Relaxed structures: Pm-3m Ti3AlN(111) on Pnma SrZnO2(001)

2 cells of Ti3AlN(111) on 3 of SrZnO2(001), with [10-1] along [100]; the film is strained by −0.4% and −0.7% in the plane and +0.6% along its normal. The learned potential PET-MAD placed the film on the substrate, for up to three pairs of terminations. DFT then relaxed up to 6 Å on each side of the interface, with the rest of the substrate held and the rest of the film rigid, and the same atoms of each slab alone.

The interface (10 Al, 10 N, 48 O, 24 Sr, 30 Ti and 24 Zn atoms), relaxed in r2SCAN+rVV10:
146
Lattice="0 5.7911 0 -9.9988 0 0 0 0 48" pbc="T T F"
O -7.498 4.408 7.142
O -4.165 4.408 7.142
O -0.833 4.408 7.142
Zn -9.165 3.937 7.84
Zn -5.832 3.937 7.84
Zn -2.499 3.937 7.84
Sr -7.499 0.884 8.095
Sr -4.166 0.884 8.095
Sr -0.833 0.884 8.095
O -9.166 2.442 9.141
O -5.834 2.442 9.141
O -2.501 2.442 9.141
O -9.167 5.423 9.465
O -5.834 5.423 9.465
O -2.501 5.423 9.465
Sr -7.499 3.903 10.579
Sr -4.166 3.903 10.579
Sr -0.833 3.903 10.579
Zn -9.165 1.105 10.702
Zn -5.832 1.105 10.702
Zn -2.499 1.105 10.702
O -7.498 1.493 11.679
O -4.165 1.493 11.679
O -0.832 1.493 11.679
O -9.165 4.286 12.566
O -5.833 4.286 12.566
O -2.5 4.286 12.566
Sr -9.165 1.783 13.598
Sr -5.833 1.783 13.598
Sr -2.5 1.783 13.598
Zn -7.499 4.606 13.583
Zn -4.166 4.606 13.583
Zn -0.833 4.606 13.583
O -7.499 0.29 14.853
O -4.166 0.29 14.853
O -0.833 0.29 14.853
O -7.499 3.185 15.025
O -4.166 3.185 15.025
O -0.833 3.185 15.025
Zn -7.499 1.711 16.295
Zn -4.166 1.711 16.295
Zn -0.833 1.711 16.295
Sr -9.165 4.679 16.28
Sr -5.833 4.679 16.28
Sr -2.5 4.679 16.28
O -9.165 1.391 17.312
O -5.833 1.391 17.312
O -2.5 1.391 17.312
O -7.499 4.4 18.225
O -4.166 4.4 18.225
O -0.833 4.4 18.225
Zn -9.165 4.08 19.242
Zn -5.833 4.08 19.242
Zn -2.5 4.08 19.242
Sr -7.499 1.112 19.257
Sr -4.166 1.112 19.257
Sr -0.833 1.112 19.257
O -9.165 2.606 20.512
O -5.833 2.606 20.512
O -2.5 2.606 20.512
O -9.165 5.501 20.684
O -5.833 5.501 20.684
O -2.5 5.501 20.684
Sr -7.499 4.008 21.939
Sr -4.166 4.008 21.939
Sr -0.833 4.008 21.939
Zn -9.165 1.185 21.954
Zn -5.833 1.185 21.954
Zn -2.5 1.185 21.954
O -7.499 1.505 22.971
O -4.166 1.505 22.971
O -0.833 1.505 22.971
O -9.14 4.325 23.89
O -5.846 4.302 23.876
O -2.5 4.324 23.878
Zn -0.816 4.686 24.834
Sr -2.494 1.805 24.877
Zn -4.191 4.609 24.861
Zn -7.481 4.679 24.908
Sr -9.135 1.829 24.97
Sr -5.836 1.802 24.958
O -4.168 0.297 26.142
O -0.831 0.368 26.136
O -7.478 0.353 26.215
O -4.172 3.142 26.298
O -0.824 3.202 26.268
O -7.487 3.215 26.374
Sr -2.506 4.67 27.324
Sr -9.223 4.747 27.41
Sr -5.816 4.712 27.495
Zn -3.923 1.644 27.716
Zn -1.069 1.877 27.741
Zn -7.255 1.976 27.922
O -7.731 5.036 29.204
O -3.74 3.943 29.32
O -1.05 5.085 29.298
Ti -1.872 0.955 30.107
Ti -6.92 0.698 30.301
Al -9.438 2.234 30.3
Ti -4.464 2.279 30.273
Al -4.473 5.209 30.434
Ti -7.133 3.602 30.489
Ti -2.045 3.872 30.512
Ti -9.435 5.184 30.581
N -2.75 2.197 31.452
N -7.681 5.15 31.699
Ti -3.427 0.59 32.572
Ti -8.431 0.928 32.727
Al -6.013 2.212 32.667
Ti -1.047 2.197 32.718
Ti -5.959 5.072 32.74
Al -1.033 5.089 32.808
Ti -3.569 3.461 32.887
Ti -8.612 3.808 32.92
N -9.371 2.228 33.946
N -4.302 5.114 33.916
Ti -5.118 0.881 35.014
Ti -0.106 0.679 35.062
Al -2.653 2.186 35.147
Ti -7.66 2.286 35.136
Ti -2.658 5.085 35.136
Ti -0.22 3.584 35.205
Ti -5.198 3.758 35.183
Al -7.64 5.157 35.166
N -5.976 2.224 36.328
N -0.977 5.12 36.328
Ti -6.808 0.777 37.522
Ti -1.808 0.777 37.521
Al -9.309 2.224 37.503
Ti -4.308 2.223 37.516
Ti -6.808 3.672 37.521
Ti -1.808 3.672 37.522
Ti -9.307 5.119 37.516
Al -4.31 5.119 37.503
N -2.643 2.225 38.733
N -7.642 5.121 38.733
Al -5.981 2.225 39.851
Al -0.981 5.12 39.851
Ti -8.479 0.763 39.971
Ti -3.482 0.785 39.964
Ti -0.997 2.218 39.981
Ti -8.482 3.68 39.964
Ti -3.479 3.659 39.971
Ti -5.997 5.114 39.981
N -9.309 2.223 40.858
N -4.309 5.118 40.858

The strained slab of Pm-3m Ti3AlN(111) alone (10 Al, 10 N and 30 Ti atoms), relaxed in r2SCAN+rVV10:
50
Lattice="0 5.7911 0 -9.9988 0 0 0 0 24" pbc="T T F"
Al -9.315 2.212 6.644
Al -4.316 5.108 6.644
Ti -6.813 0.761 6.886
Ti -1.814 0.768 6.886
Ti -4.309 2.213 6.874
Ti -6.812 3.665 6.884
Ti -1.814 3.655 6.883
Ti -9.309 5.107 6.875
N -2.654 2.213 7.996
N -7.653 5.107 7.995
Al -5.988 2.212 9.128
Al -0.988 5.107 9.128
Ti -8.489 0.763 9.192
Ti -3.489 0.766 9.193
Ti -0.99 2.212 9.194
Ti -8.487 3.659 9.192
Ti -3.488 3.661 9.191
Ti -5.989 5.107 9.194
N -9.326 2.212 10.37
N -4.327 5.108 10.371
Ti -5.165 0.766 11.561
Ti -0.165 0.759 11.559
Ti -7.662 2.21 11.556
Al -2.665 2.212 11.57
Ti -5.163 3.653 11.557
Ti -0.165 3.663 11.559
Al -7.664 5.107 11.57
Ti -2.662 5.107 11.556
N -6.008 2.212 12.759
N -1.008 5.107 12.759
Al -9.341 2.211 13.933
Ti -4.34 2.211 13.946
Ti -9.339 5.106 13.946
Al -4.341 5.107 13.933
Ti -6.839 0.764 13.953
Ti -1.84 0.764 13.951
Ti -6.839 3.66 13.951
Ti -1.84 3.66 13.953
N -2.674 2.213 15.164
N -7.674 5.109 15.164
Al -6.012 2.212 16.282
Al -1.013 5.108 16.282
Ti -8.51 0.751 16.401
Ti -3.514 0.772 16.395
Ti -1.029 2.206 16.411
Ti -3.511 3.647 16.401
Ti -8.513 3.668 16.395
Ti -6.028 5.101 16.411
N -9.341 2.21 17.289
N -4.341 5.106 17.289

The interface (10 Al, 10 N, 48 O, 24 Sr, 30 Ti and 24 Zn atoms), relaxed in r2SCAN+rVV10:
146
Lattice="0 5.7911 0 -9.9988 0 0 0 0 46.08" pbc="T T F"
O -7.498 4.408 6.618
O -4.165 4.408 6.618
O -0.833 4.408 6.618
Zn -9.165 3.937 7.316
Zn -5.832 3.937 7.316
Zn -2.499 3.937 7.316
Sr -7.499 0.884 7.571
Sr -4.166 0.884 7.571
Sr -0.833 0.884 7.571
O -9.166 2.442 8.617
O -5.834 2.442 8.617
O -2.501 2.442 8.617
O -9.167 5.423 8.941
O -5.834 5.423 8.941
O -2.501 5.423 8.941
Sr -7.499 3.903 10.055
Sr -4.166 3.903 10.055
Sr -0.833 3.903 10.055
Zn -9.165 1.105 10.178
Zn -5.832 1.105 10.178
Zn -2.499 1.105 10.178
O -7.498 1.493 11.155
O -4.165 1.493 11.155
O -0.832 1.493 11.155
O -9.165 4.286 12.042
O -5.833 4.286 12.042
O -2.5 4.286 12.042
Sr -9.165 1.783 13.074
Sr -5.833 1.783 13.074
Sr -2.5 1.783 13.074
Zn -7.499 4.606 13.059
Zn -4.166 4.606 13.059
Zn -0.833 4.606 13.059
O -7.499 0.29 14.329
O -4.166 0.29 14.329
O -0.833 0.29 14.329
O -7.499 3.185 14.501
O -4.166 3.185 14.501
O -0.833 3.185 14.501
Zn -7.499 1.711 15.771
Zn -4.166 1.711 15.771
Zn -0.833 1.711 15.771
Sr -9.165 4.679 15.756
Sr -5.833 4.679 15.756
Sr -2.5 4.679 15.756
O -9.165 1.391 16.788
O -5.833 1.391 16.788
O -2.5 1.391 16.788
O -7.499 4.4 17.701
O -4.166 4.4 17.701
O -0.833 4.4 17.701
Sr -7.499 1.112 18.733
Sr -4.166 1.112 18.733
Sr -0.833 1.112 18.733
Zn -9.165 4.08 18.718
Zn -5.833 4.08 18.718
Zn -2.5 4.08 18.718
O -9.165 2.606 19.988
O -5.833 2.606 19.988
O -2.5 2.606 19.988
O -9.165 5.501 20.16
O -5.833 5.501 20.16
O -2.5 5.501 20.16
Zn -9.165 1.185 21.43
Zn -5.833 1.185 21.43
Zn -2.5 1.185 21.43
Sr -7.499 4.008 21.415
Sr -4.166 4.008 21.415
Sr -0.833 4.008 21.415
O -7.499 1.505 22.447
O -4.166 1.505 22.447
O -0.833 1.505 22.447
O -9.18 4.347 23.336
O -5.855 4.296 23.367
O -2.485 4.353 23.368
Zn -4.173 4.611 24.339
Sr -9.152 1.798 24.407
Sr -5.84 1.761 24.4
Sr -2.525 1.782 24.405
Zn -7.532 4.608 24.357
Zn -0.817 4.682 24.353
O -7.564 0.28 25.648
O -4.167 0.29 25.631
O -4.177 3.116 25.742
O -0.78 3.205 25.72
O -0.833 0.379 25.753
O -7.565 3.148 25.819
Sr -5.833 4.638 26.822
Sr -2.514 4.597 26.869
Sr -9.183 4.703 26.975
Zn -7.147 1.714 27.235
Zn -0.861 1.825 27.156
Zn -4.439 1.708 27.317
O -8.99 1.476 28.39
N -1.524 2.905 28.704
O -4.139 4.489 28.65
O -1.416 5.726 28.798
N -7.329 4.444 28.931
Ti -8.061 0.255 29.744
Ti -3.225 2.892 29.81
Al -5.642 1.542 29.857
Ti -0.708 1.509 29.855
Ti -8.23 3.002 29.904
Al -0.789 4.312 29.887
Ti -5.635 4.36 29.94
Ti -3.163 5.785 29.889
N -9.014 1.491 31.057
N -4.009 4.367 31.146
Al -2.353 1.472 32.179
Ti -9.801 5.753 32.197
Ti -4.856 0.101 32.254
Ti -7.371 1.527 32.318
Ti -9.882 2.842 32.344
Ti -4.884 2.973 32.321
Ti -2.334 4.345 32.266
Al -7.347 4.393 32.312
N -0.676 4.4 33.447
N -5.686 1.49 33.477
Ti -6.521 0.048 34.657
Ti -1.521 0.046 34.663
Al -9.023 1.494 34.659
Ti -4.023 1.493 34.657
Ti -6.52 2.942 34.663
Ti -1.521 2.943 34.657
Ti -9.022 4.389 34.657
Al -4.023 4.389 34.659
N -2.357 1.497 35.844
N -7.357 4.393 35.844
Ti -8.19 0.052 37.019
Ti -3.192 0.052 37.021
Al -5.691 1.5 37.029
Ti -0.69 1.496 37.02
Ti -8.191 2.947 37.021
Ti -3.191 2.948 37.019
Ti -5.69 4.391 37.02
Al -0.692 4.395 37.029
N -9.023 1.5 38.201
N -4.024 4.396 38.201
Ti -9.867 0.05 39.343
Ti -4.866 0.058 39.343
Ti -4.867 2.945 39.343
Ti -9.866 2.953 39.343
Ti -7.356 1.5 39.355
Ti -2.357 4.395 39.355
Al -2.36 1.501 39.513
Al -7.359 4.397 39.513

The strained slab of Pm-3m Ti3AlN(111) alone (10 Al, 10 N and 30 Ti atoms), relaxed in r2SCAN+rVV10:
50
Lattice="0 5.7911 0 -9.9988 0 0 0 0 24" pbc="T T F"
N -2.376 1.622 6.754
N -7.375 4.518 6.754
Ti -3.222 0.146 7.585
Ti -8.221 0.204 7.585
Ti -0.674 1.622 7.584
Ti -8.221 3.041 7.585
Ti -3.222 3.099 7.585
Ti -5.673 4.518 7.584
Al -5.707 1.622 7.714
Al -0.708 4.518 7.714
N -9.04 1.622 8.817
N -4.04 4.518 8.817
Al -2.379 1.622 10.014
Al -7.378 4.518 10.014
Ti -9.874 0.182 10.052
Ti -4.875 0.167 10.052
Ti -7.384 1.623 10.053
Ti -9.875 3.062 10.052
Ti -4.875 3.078 10.052
Ti -2.385 4.518 10.053
N -5.715 1.623 11.232
N -0.715 4.519 11.232
Ti -6.553 0.175 12.43
Ti -1.554 0.173 12.436
Al -9.056 1.621 12.431
Ti -4.056 1.621 12.429
Ti -6.553 3.069 12.436
Ti -1.554 3.071 12.43
Ti -9.055 4.516 12.429
Al -4.056 4.516 12.431
N -2.39 1.625 13.616
N -7.389 4.52 13.616
Ti -8.223 0.18 14.791
Ti -3.225 0.179 14.793
Al -5.724 1.627 14.802
Ti -0.723 1.623 14.793
Ti -8.224 3.075 14.793
Ti -3.223 3.075 14.791
Ti -5.722 4.519 14.793
Al -0.725 4.522 14.802
N -9.056 1.628 15.973
N -4.057 4.523 15.973
Ti -9.9 0.177 17.116
Ti -4.899 0.185 17.115
Ti -7.389 1.627 17.127
Ti -9.898 3.081 17.115
Ti -4.9 3.072 17.116
Ti -2.39 4.522 17.127
Al -2.393 1.628 17.285
Al -7.392 4.524 17.285
